Relaxed structures from a DFT study of interstitial B at the intrinsic stacking fault on (111) in Al (Fm-3m)

They can include metastable forms, forms that only their symmetry keeps from distorting, and reference structures, such as a clean host or a free molecule. Many lattices were held, and may come from another functional. Learned potentials proposed many of the starting structures, and made any amorphous part.

A periodic cell with the fault and a point defect at one site (132 Al and 1 B atoms), relaxed in r2SCAN:
133
Lattice="8.4618 -4.8854 0 0 9.7708 0 0 0 25.3872" pbc="T T T"
Al 4.231 -0.816 2.273
Al 7.051 -0.814 2.273
Al -0.001 1.627 2.274
Al 2.82 1.628 2.275
Al 5.64 1.627 2.273
Al 1.41 4.071 2.273
Al 4.229 4.07 2.273
Al 7.051 4.07 2.274
Al -0.001 6.512 2.275
Al 2.821 6.512 2.273
Al 5.64 6.513 2.275
Al 1.409 8.956 2.274
Al 5.637 -1.627 4.569
Al 1.411 0.814 4.574
Al 4.233 0.815 4.569
Al 7.051 0.809 4.569
Al -0.001 3.255 4.569
Al 2.823 3.258 4.569
Al 5.641 3.256 4.569
Al 1.41 5.695 4.569
Al 4.227 5.7 4.569
Al 7.049 5.7 4.574
Al -0.001 8.14 4.574
Al 2.819 8.142 4.569
Al 7.047 -2.443 6.874
Al 2.822 0.002 6.874
Al 5.64 -0.001 6.867
Al 1.413 2.443 6.874
Al 4.237 2.446 6.869
Al 7.052 2.438 6.874
Al -0.001 4.876 6.869
Al 2.82 4.884 6.867
Al 5.638 4.887 6.874
Al 1.409 7.324 6.874
Al 4.223 7.331 6.869
Al -0.001 9.77 6.88
Al 4.237 -0.812 9.17
Al 7.044 -0.811 9.17
Al -0.001 1.641 9.173
Al 2.843 1.641 9.15
Al 5.64 1.62 9.17
Al 1.416 4.075 9.17
Al 4.223 4.073 9.17
Al 7.039 4.063 9.173
Al -0.001 6.486 9.15
Al 2.821 6.505 9.17
Al 5.617 6.527 9.15
Al 1.421 8.949 9.173
Al 1.488 0.858 11.43
Al 6.973 5.744 11.43
Al -0.001 8.051 11.43
Al 5.642 -1.622 11.502
Al 4.236 0.809 11.502
Al 7.044 0.811 11.502
Al 5.597 3.231 11.47
Al -0.001 3.306 11.47
Al 2.819 3.263 11.502
Al 1.417 5.696 11.502
Al 4.224 5.694 11.502
Al 2.863 8.116 11.47
B -0.001 9.77 12.669
Al 4.236 -0.811 13.837
Al 7.044 -0.813 13.837
Al 5.642 1.62 13.837
Al 1.417 4.073 13.837
Al 4.224 4.075 13.837
Al 2.819 6.506 13.837
Al -0.001 1.718 13.908
Al 2.863 1.653 13.869
Al 6.973 4.025 13.908
Al -0.001 6.463 13.869
Al 5.597 6.538 13.869
Al 1.488 8.911 13.908
Al 5.64 -1.622 16.169
Al 1.421 0.82 16.165
Al 4.237 0.81 16.169
Al 7.044 0.809 16.169
Al 5.617 3.242 16.188
Al -0.001 3.283 16.188
Al 2.821 3.264 16.169
Al 1.416 5.694 16.169
Al 4.223 5.696 16.169
Al 7.039 5.705 16.165
Al -0.001 8.128 16.165
Al 2.843 8.128 16.188
Al 7.052 -2.44 18.464
Al 2.822 -0.003 18.464
Al 5.64 -0.001 18.472
Al 1.409 2.445 18.464
Al 4.223 2.438 18.469
Al 7.047 2.441 18.464
Al -0.001 4.893 18.469
Al 2.82 4.884 18.472
Al 5.638 4.882 18.464
Al 1.413 7.326 18.464
Al 4.237 7.323 18.469
Al -0.001 9.77 18.459
Al 4.233 -0.817 20.769
Al 7.051 -0.811 20.769
Al -0.001 1.629 20.764
Al 2.819 1.627 20.77
Al 5.637 1.626 20.769
Al 1.41 4.074 20.769
Al 4.227 4.068 20.769
Al 7.049 4.069 20.764
Al -0.001 6.514 20.77
Al 2.823 6.511 20.769
Al 5.641 6.512 20.77
Al 1.411 8.955 20.764
Al 5.64 -1.629 23.065
Al 1.409 0.813 23.065
Al 4.231 0.814 23.065
Al 7.051 0.812 23.065
Al -0.001 3.256 23.064
Al 2.821 3.256 23.065
Al 5.64 3.256 23.064
Al 1.41 5.698 23.065
Al 4.229 5.699 23.065
Al 7.051 5.698 23.065
Al -0.001 8.142 23.065
Al 2.82 8.141 23.064
Al 7.051 -2.444 25.363
Al 2.82 -0.001 25.363
Al 5.64 -0.001 25.363
Al 1.41 2.442 25.363
Al 4.23 2.442 25.363
Al 7.051 2.442 25.363
Al -0.001 4.884 25.363
Al 2.82 4.884 25.363
Al 5.64 4.884 25.363
Al 1.41 7.327 25.363
Al 4.23 7.327 25.363
Al -0.001 9.77 25.363

A periodic cell with the fault and a point defect at one site (132 Al and 1 B atoms), relaxed in r2SCAN:
133
Lattice="8.4618 -4.8854 0 0 9.7708 0 0 0 25.3872" pbc="T T T"
Al 4.23 -0.818 2.265
Al 7.052 -0.818 2.265
Al 0 1.626 2.267
Al 2.824 1.627 2.263
Al 5.641 1.626 2.265
Al 1.409 4.068 2.265
Al 4.232 4.067 2.265
Al 7.05 4.068 2.267
Al 0 6.507 2.263
Al 2.82 6.512 2.265
Al 5.637 6.513 2.263
Al 1.411 8.953 2.267
Al 5.634 -1.627 4.566
Al 1.416 0.815 4.558
Al 4.238 0.814 4.566
Al 7.05 0.803 4.566
Al 0 3.25 4.567
Al 2.827 3.258 4.566
Al 5.644 3.256 4.567
Al 1.411 5.689 4.566
Al 4.223 5.7 4.566
Al 7.045 5.7 4.558
Al 0 8.132 4.558
Al 2.817 8.141 4.567
Al 0 9.768 6.802
Al 7.033 -2.444 6.862
Al 2.831 0.011 6.862
Al 5.641 -0.003 6.885
Al 1.428 2.441 6.862
Al 4.244 2.448 6.878
Al 7.058 2.423 6.862
Al 0 4.866 6.878
Al 2.82 4.882 6.885
Al 5.63 4.897 6.862
Al 1.403 7.309 6.862
Al 4.217 7.333 6.878
Al 0 1.748 9.096
Al 6.945 4.006 9.096
Al 1.517 8.892 9.096
Al 4.241 -0.809 9.195
Al 7.038 -0.813 9.195
Al 5.643 1.612 9.195
Al 2.873 1.656 9.166
Al 1.423 4.072 9.195
Al 4.22 4.077 9.195
Al 0 6.45 9.166
Al 2.818 6.498 9.195
Al 5.588 6.541 9.166
B 0 9.768 10.266
Al 5.646 -1.628 11.511
Al 4.231 0.805 11.511
Al 7.046 0.814 11.511
Al 5.603 3.232 11.539
Al 0 3.298 11.539
Al 2.815 3.257 11.511
Al 1.415 5.699 11.511
Al 4.23 5.691 11.511
Al 2.858 8.117 11.539
Al 1.468 0.845 11.569
Al 6.993 5.73 11.569
Al 0 8.072 11.569
Al 0 1.633 13.838
Al 7.045 4.064 13.838
Al 1.416 8.95 13.838
Al 4.236 -0.814 13.851
Al 7.045 -0.815 13.851
Al 2.839 1.636 13.868
Al 5.641 1.619 13.851
Al 1.416 4.071 13.851
Al 4.225 4.072 13.851
Al 0 6.489 13.868
Al 2.82 6.504 13.851
Al 5.622 6.522 13.868
Al 5.64 -1.63 16.165
Al 1.409 0.811 16.152
Al 4.233 0.811 16.165
Al 7.05 0.809 16.165
Al 0 3.257 16.162
Al 2.821 3.256 16.165
Al 5.638 3.252 16.162
Al 1.411 5.695 16.165
Al 4.229 5.697 16.165
Al 7.052 5.696 16.152
Al 0 8.14 16.152
Al 2.823 8.138 16.162
Al 0 9.768 18.45
Al 7.05 -2.446 18.455
Al 2.82 -0.002 18.455
Al 5.641 -0.003 18.462
Al 1.411 2.439 18.455
Al 4.231 2.44 18.455
Al 7.052 2.439 18.455
Al 0 4.881 18.455
Al 2.82 4.882 18.462
Al 5.641 4.883 18.455
Al 1.409 7.324 18.455
Al 4.23 7.326 18.455
Al 4.231 -0.819 20.757
Al 7.052 -0.816 20.757
Al 0 1.624 20.759
Al 2.822 1.626 20.759
Al 5.64 1.625 20.757
Al 1.409 4.069 20.757
Al 4.23 4.067 20.757
Al 7.052 4.069 20.759
Al 0 6.509 20.759
Al 2.822 6.511 20.757
Al 5.639 6.512 20.759
Al 1.409 8.954 20.759
Al 5.64 -1.632 23.056
Al 1.412 0.812 23.054
Al 4.231 0.812 23.056
Al 7.052 0.81 23.056
Al 0 3.256 23.053
Al 2.821 3.254 23.056
Al 5.639 3.253 23.053
Al 1.41 5.696 23.056
Al 4.23 5.697 23.056
Al 7.049 5.697 23.054
Al 0 8.137 23.054
Al 2.822 8.138 23.053
Al 7.051 -2.444 25.353
Al 2.822 -0.004 25.353
Al 5.641 -0.003 25.355
Al 1.41 2.441 25.353
Al 4.231 2.44 25.355
Al 7.049 2.439 25.353
Al 0 4.882 25.355
Al 2.82 4.882 25.355
Al 5.639 4.881 25.353
Al 1.412 7.324 25.353
Al 4.23 7.325 25.355
Al 0 9.768 25.35

A periodic cell with the fault and a point defect at one site (132 Al and 1 B atoms), relaxed in r2SCAN:
133
Lattice="8.4618 -4.8854 0 0 9.7708 0 0 0 25.3872" pbc="T T T"
Al 8.458 -3.257 2.258
Al 4.229 -0.816 2.262
Al 7.048 -0.814 2.263
Al 2.825 1.628 2.258
Al 5.646 1.627 2.263
Al 1.411 4.066 2.262
Al 4.235 4.072 2.263
Al 7.054 4.07 2.262
Al -0.001 6.506 2.263
Al 2.822 6.506 2.263
Al 5.637 6.513 2.263
Al 1.411 8.949 2.258
Al 1.411 0.812 4.508
Al 7.045 -4.062 4.557
Al 5.631 -1.625 4.571
Al 8.449 -1.631 4.557
Al 4.238 0.823 4.557
Al 7.052 0.812 4.574
Al 2.834 3.255 4.557
Al 5.652 3.26 4.571
Al 1.411 5.685 4.571
Al 4.231 5.697 4.574
Al 0.007 8.128 4.557
Al 2.814 8.128 4.557
Al 2.903 -0.05 6.807
Al 1.411 2.534 6.807
Al 8.38 4.836 6.807
Al 7.007 -2.419 6.863
Al 5.645 0.005 6.889
Al 8.454 -0.003 6.889
Al 7.057 2.433 6.889
Al 4.276 2.466 6.863
Al 2.829 4.882 6.889
Al 5.638 4.89 6.889
Al 1.411 7.274 6.863
Al 4.226 7.318 6.889
B 1.411 0.812 8.049
Al 4.28 -0.845 9.218
Al 7.056 -0.808 9.184
Al 5.647 1.617 9.184
Al 8.452 1.625 9.184
Al 7.003 4.04 9.218
Al 1.411 4.125 9.218
Al 4.227 4.078 9.184
Al 2.831 6.511 9.184
Al 5.636 6.503 9.184
Al 8.371 -3.207 9.279
Al 2.912 1.678 9.279
Al 1.411 8.849 9.279
Al 2.832 -1.635 11.529
Al 5.651 -1.637 11.511
Al 4.24 0.804 11.529
Al 7.052 0.812 11.503
Al 5.632 3.249 11.511
Al 0.002 3.266 11.529
Al 2.819 3.266 11.529
Al 8.451 3.25 11.529
Al 1.411 5.708 11.511
Al 4.231 5.697 11.503
Al 7.042 5.689 11.529
Al 1.411 0.812 11.584
Al 8.456 -3.256 13.849
Al 4.236 -0.819 13.846
Al 7.049 -0.814 13.838
Al 2.827 1.63 13.849
Al 5.645 1.627 13.838
Al 1.411 4.074 13.846
Al 4.234 4.071 13.838
Al 7.047 4.066 13.846
Al -0.001 6.508 13.838
Al 2.822 6.508 13.838
Al 5.638 6.512 13.838
Al 1.411 8.946 13.849
Al 5.643 -1.632 16.15
Al 5.64 3.254 16.15
Al 1.411 5.698 16.15
Al 8.461 -1.629 16.155
Al 1.411 0.812 16.15
Al 4.234 0.812 16.155
Al 7.052 0.812 16.153
Al 2.822 3.257 16.155
Al 8.461 3.252 16.155
Al 4.231 5.697 16.153
Al 7.049 5.697 16.155
Al 2.822 8.137 16.155
Al 7.05 -2.444 18.45
Al 2.82 -0.002 18.449
Al 5.643 -0.004 18.447
Al 1.411 2.439 18.449
Al 4.233 2.441 18.45
Al 7.049 2.44 18.447
Al 0.001 4.885 18.447
Al 2.82 4.885 18.447
Al 5.64 4.881 18.447
Al 1.411 7.323 18.45
Al 4.233 7.325 18.447
Al 0.001 9.769 18.449
Al 8.46 -3.258 20.75
Al 4.233 -0.818 20.748
Al 2.823 1.627 20.75
Al 1.411 4.071 20.748
Al 7.05 4.067 20.748
Al 1.411 8.952 20.75
Al 7.05 -0.817 20.752
Al 5.642 1.627 20.752
Al 4.233 4.068 20.752
Al 0.001 6.51 20.752
Al 2.82 6.51 20.752
Al 5.641 6.512 20.752
Al 5.642 -1.631 23.049
Al 1.411 0.812 23.044
Al 4.233 0.81 23.048
Al 7.052 0.812 23.049
Al 0 3.256 23.048
Al 2.821 3.256 23.048
Al 5.641 3.254 23.049
Al 8.46 3.253 23.048
Al 1.411 5.697 23.049
Al 4.231 5.697 23.049
Al 7.05 5.696 23.048
Al 2.823 8.139 23.048
Al 7.049 -2.444 25.346
Al 2.821 -0.003 25.349
Al 5.641 -0.003 25.348
Al 1.411 2.441 25.349
Al 4.234 2.442 25.346
Al 7.052 2.441 25.348
Al 0.001 4.882 25.348
Al 2.82 4.882 25.348
Al 5.642 4.882 25.348
Al 1.411 7.322 25.346
Al 4.231 7.326 25.348
Al 0 9.768 25.349

A periodic cell with the fault and a point defect at one site (132 Al and 1 B atoms), relaxed in r2SCAN:
133
Lattice="8.4618 -4.8854 0 0 9.7708 0 0 0 25.3872" pbc="T T T"
B 4.232 0.813 1.131
Al 5.65 -3.258 2.281
Al 8.459 -3.265 2.281
Al 7.098 -0.842 2.31
Al 1.415 4.077 2.281
Al 4.232 4.123 2.31
Al 7.048 4.077 2.281
Al 0.005 6.505 2.281
Al 2.813 6.513 2.281
Al 1.366 8.929 2.31
Al 4.232 -0.915 2.364
Al 2.735 1.677 2.364
Al 5.729 1.677 2.364
Al 7.052 -4.072 4.593
Al 5.656 -1.631 4.611
Al 1.403 0.801 4.611
Al 7.061 0.801 4.611
Al 0.011 3.25 4.597
Al 8.452 3.25 4.597
Al 2.827 3.269 4.611
Al 5.636 3.269 4.611
Al 1.411 5.698 4.593
Al 4.232 5.71 4.597
Al 2.807 8.14 4.611
Al 4.232 0.813 4.662
Al 4.232 -2.441 6.91
Al 7.056 -2.447 6.91
Al 2.817 -0.004 6.912
Al 5.646 -0.004 6.912
Al 1.414 2.44 6.91
Al 4.232 2.446 6.912
Al 7.05 2.44 6.91
Al 0.006 4.882 6.91
Al 2.82 4.89 6.91
Al 5.643 4.89 6.91
Al 8.457 4.882 6.91
Al 1.407 7.323 6.91
Al 5.642 -3.257 9.206
Al 4.232 -0.816 9.204
Al 7.056 -0.817 9.208
Al 0.002 1.627 9.206
Al 2.82 1.628 9.204
Al 5.643 1.628 9.204
Al 1.412 4.069 9.206
Al 4.232 4.074 9.208
Al 7.052 4.069 9.206
Al 0 6.513 9.206
Al 2.822 6.513 9.206
Al 1.408 8.953 9.208
Al 7.052 -4.072 11.513
Al 5.642 -1.631 11.513
Al 1.409 0.814 11.513
Al 4.232 0.813 11.513
Al 7.054 0.814 11.513
Al 0.001 3.256 11.514
Al 2.82 3.257 11.513
Al 5.643 3.257 11.513
Al 1.411 5.698 11.513
Al 4.232 5.698 11.514
Al 0.001 8.141 11.514
Al 2.821 8.139 11.513
Al 4.232 -0.817 13.831
Al 7.054 -0.816 13.832
Al 0.001 1.629 13.834
Al 2.82 1.628 13.831
Al 5.643 1.628 13.831
Al 1.41 4.069 13.834
Al 4.232 4.072 13.832
Al 7.053 4.069 13.834
Al 0 6.514 13.834
Al 2.823 6.512 13.834
Al 5.641 6.512 13.834
Al 1.409 8.954 13.832
Al 7.052 -4.072 16.142
Al 5.643 -1.63 16.14
Al 1.41 0.812 16.14
Al 4.232 0.813 16.14
Al 7.054 0.812 16.14
Al 0.001 3.256 16.14
Al 2.822 3.257 16.14
Al 5.642 3.257 16.14
Al 1.411 5.698 16.142
Al 4.232 5.699 16.14
Al 0 8.141 16.14
Al 2.82 8.14 16.14
Al 7.052 -2.443 18.434
Al 0.001 -0.002 18.434
Al 2.821 -0.002 18.437
Al 5.643 -0.002 18.437
Al 1.408 2.443 18.432
Al 4.232 2.442 18.437
Al 7.055 2.443 18.432
Al 0 4.884 18.434
Al 2.822 4.884 18.434
Al 5.641 4.884 18.434
Al 1.411 7.328 18.434
Al 4.232 7.323 18.432
Al 8.458 -3.256 20.74
Al 1.414 -0.814 20.74
Al 4.232 -0.821 20.737
Al 7.049 -0.814 20.74
Al 2.817 1.63 20.737
Al 5.647 1.63 20.737
Al 1.407 4.073 20.74
Al 4.232 4.067 20.74
Al 7.056 4.073 20.74
Al 0.005 6.515 20.74
Al 2.821 6.508 20.74
Al 5.643 6.508 20.74
Al 5.636 -1.643 23.034
Al 8.452 -1.624 23.049
Al 1.403 0.825 23.034
Al 4.232 0.813 22.984
Al 7.061 0.825 23.034
Al 2.807 3.257 23.034
Al 5.656 3.257 23.034
Al 4.232 5.687 23.049
Al 0.011 8.147 23.049
Al 2.827 8.128 23.034
Al 7.052 -4.072 23.051
Al 1.411 5.698 23.051
Al 2.735 -0.051 25.283
Al 5.728 -0.051 25.283
Al 1.367 2.467 25.337
Al 4.232 2.541 25.283
Al 7.096 2.467 25.337
Al 4.232 7.276 25.337
Al 8.458 -4.879 25.366
Al 7.048 -2.451 25.366
Al 0.005 4.891 25.366
Al 2.813 4.884 25.366
Al 5.65 4.884 25.366
Al 1.415 7.319 25.366
